Relaxed point defects in ZnS (F-43m)

Each is one defect in a periodic cell, named by the atoms that it adds and removes. Nearby atoms may have rearranged, and its site needn't be the most stable one. Unless it was free, the lattice is the bulk crystal's, which may come from another functional.

Li in place of one Zn atom (LiS27Zn26, charge +1), relaxed in r2SCAN:
54
Lattice="-8.0844 0 8.0844 0 8.0844 8.0844 -8.0844 8.0844 0" pbc="T T T"
Zn -2.894 2.894 0.268
Zn -5.2 5.2 0.268
Li -8.115 8.119 0.559
Zn -8.137 5.378 2.793
Zn -10.796 8.029 2.794
Zn -5.377 8.14 2.794
Zn -8.03 10.795 2.794
S -4.042 4.043 3.988
S -6.729 6.73 4.073
S -9.441 9.44 4.071
Zn -5.451 0.141 5.31
Zn -7.944 2.637 5.307
Zn -2.638 7.943 5.307
Zn -2.712 2.713 5.38
Zn -10.753 5.417 5.401
Zn -5.373 5.372 5.38
Zn -8.085 8.086 5.386
Zn -5.417 10.754 5.401
S -6.712 4.001 6.723
S -4.001 6.709 6.723
S -12.169 9.459 6.723
S -9.46 12.17 6.722
S -9.428 6.743 6.752
S -6.743 9.429 6.753
Zn -8.046 5.38 8.02
Zn -5.38 8.045 8.019
Zn -10.789 8.126 8.021
Zn -8.125 10.791 8.021
Zn -13.468 10.788 8.141
Zn -10.785 13.468 8.141
S -9.362 4.012 9.419
S -6.705 6.705 9.391
S -12.158 6.811 9.419
S -4.012 9.361 9.417
S -9.464 9.466 9.393
S -6.808 12.157 9.42
S -12.127 12.128 9.479
S -14.72 9.534 9.59
S -9.532 14.723 9.59
Zn -8.085 8.084 10.638
Zn -10.814 5.358 10.675
Zn -5.355 10.813 10.676
Zn -10.779 10.782 10.798
Zn -13.474 13.474 10.797
S -9.468 6.7 11.924
S -6.702 9.468 11.922
S -12.049 9.437 12.235
S -9.435 12.051 12.234
S -14.818 12.205 12.234
S -12.206 14.819 12.236
Zn -8.222 5.452 13.395
S -7.334 7.339 14.598
S -8.835 8.831 14.59
S -12.131 12.131 14.843
